Relaxed structures: Pm-3m YZn(100) on C2/c BiVO4(010)

2 cells of YZn(100) on 1 of BiVO4(010), with [01-1] along [001]; the film is strained by +1.8% and +1.7% in the plane and −1.6% along its normal. The learned potential PET-MAD placed the film on the substrate, for up to three pairs of terminations. DFT then relaxed up to 6 Å on each side of the interface, with the rest of the substrate held and the rest of the film rigid, and the same atoms of each slab alone.

The interface (8 Bi, 32 O, 8 V, 8 Y and 8 Zn atoms), relaxed in r2SCAN+rVV10:
64
Lattice="5.1104 0 0 0.0016 5.1177 0 0 0 50.4" pbc="T T F"
O 2.017 1.145 7.354
O 0.517 3.979 7.359
V 1.276 0.001 8.297
Bi 3.841 2.563 8.33
O 5.075 0.831 9.202
O 2.606 4.291 9.183
O 2.585 1.801 10.142
O 5.09 3.321 10.135
V 1.279 2.558 11.037
Bi 3.837 5.117 11.04
O 0.594 1.327 11.983
O 1.96 3.794 11.977
O 3.12 1.288 13.085
O 4.547 3.829 13.085
Bi 1.278 0 14.002
V 3.834 2.559 14.007
O 0 1.835 14.923
O 2.557 3.282 14.923
O 2.556 0.724 15.962
O 0.001 4.394 15.962
V 3.833 0 16.878
Bi 1.278 2.559 16.883
O 4.546 1.271 17.8
O 3.121 3.847 17.8
O 1.991 1.271 18.867
O 0.566 3.847 18.867
V 1.278 0 19.789
Bi 3.834 2.559 19.784
O 0.001 0.724 20.705
O 2.556 4.394 20.705
O 2.555 1.835 21.744
O 0.001 3.282 21.744
Bi 3.833 0 22.665
V 1.278 2.559 22.66
O 0.565 1.288 23.582
O 1.992 3.83 23.582
O 3.087 1.277 24.649
O 4.554 3.801 24.647
Bi 1.363 0.088 25.522
V 3.843 2.56 25.568
O 0.022 1.819 26.498
O 2.646 3.341 26.505
O 2.601 0.804 27.43
Bi 0.882 3.174 28.2
V 3.086 0.825 29.035
O 4.215 2.209 29.523
O 1.794 4.807 29.736
O 4.307 4.795 29.663
Y 0.482 0.964 30.896
Y 3.078 3.475 30.939
Zn 3.037 0.947 32.874
Zn 0.489 3.543 32.9
Y 0.484 0.972 34.52
Y 3.041 3.529 34.537
Zn 3.038 0.973 36.236
Zn 0.484 3.531 36.236
Y 0.483 0.973 37.984
Y 3.039 3.531 37.984
Zn 3.041 0.975 39.708
Zn 0.486 3.533 39.708
Y 0.482 0.968 41.487
Y 3.038 3.527 41.487
Zn 3.039 0.968 43.032
Zn 0.484 3.527 43.032

The strained slab of Pm-3m YZn(100) alone (8 Y and 8 Zn atoms), relaxed in r2SCAN+rVV10:
16
Lattice="5.1104 0 0 0.0016 5.1177 0 0 0 25.6" pbc="T T F"
Y 0.511 0.963 6.87
Y 3.067 3.521 6.871
Zn 3.067 0.963 8.437
Zn 0.512 3.522 8.437
Y 0.511 0.962 10.252
Y 3.067 3.521 10.252
Zn 3.065 0.963 11.975
Zn 0.511 3.522 11.975
Y 0.51 0.963 13.723
Y 3.066 3.522 13.723
Zn 3.068 0.965 15.447
Zn 0.514 3.523 15.447
Y 0.509 0.958 17.226
Y 3.065 3.517 17.226
Zn 3.066 0.958 18.771
Zn 0.512 3.517 18.771

The interface (8 Bi, 32 O, 8 V, 8 Y and 8 Zn atoms), relaxed in r2SCAN+rVV10:
64
Lattice="5.1104 0 0 0.0016 5.1177 0 0 0 50.4" pbc="T T F"
O 2.406 1.825 7.345
O 0.123 3.327 7.375
V 1.275 2.559 8.301
Bi 3.843 5.098 8.332
O 0.452 1.229 9.187
O 2.111 3.873 9.198
O 3.075 1.259 10.143
O 4.592 3.86 10.144
Bi 1.28 0.001 11.047
V 3.83 2.558 11.043
O 5.068 1.871 11.983
O 2.597 3.245 11.988
O 2.556 0.724 13.075
O 0.001 4.394 13.075
V 3.833 0 13.991
Bi 1.278 2.559 13.996
O 4.546 1.271 14.913
O 3.121 3.847 14.913
O 1.991 1.271 15.981
O 0.566 3.847 15.981
V 1.278 0 16.902
Bi 3.834 2.559 16.897
O 0.001 0.724 17.818
O 2.556 4.394 17.818
O 2.555 1.835 18.857
O 0.001 3.282 18.857
Bi 3.833 0 19.778
V 1.278 2.559 19.773
O 0.565 1.288 20.695
O 1.992 3.83 20.695
O 3.12 1.288 21.763
O 4.547 3.829 21.763
Bi 1.278 0 22.68
V 3.834 2.559 22.685
O 0 1.835 23.601
O 2.557 3.282 23.601
O 5.078 4.392 24.646
O 2.55 0.751 24.65
Bi 1.362 2.478 25.523
V 3.836 5.109 25.569
O 4.614 1.186 26.506
O 3.099 3.824 26.504
O 2.082 1.235 27.441
Bi 4.449 2.958 28.212
V 2.104 0.75 29.043
O 3.488 4.736 29.53
O 0.968 2.045 29.746
O 0.958 4.646 29.67
Y 4.75 0.758 30.949
Y 2.242 3.358 30.903
Zn 2.225 0.8 32.881
Zn 4.818 3.351 32.909
Y 4.804 0.796 34.545
Y 2.251 3.357 34.528
Zn 2.251 0.799 36.244
Zn 4.807 3.357 36.244
Y 4.806 0.799 37.992
Y 2.252 3.357 37.992
Zn 2.253 0.801 39.716
Zn 4.809 3.359 39.716
Y 4.805 0.794 41.495
Y 2.25 3.353 41.495
Zn 2.252 0.794 43.04
Zn 4.808 3.353 43.04
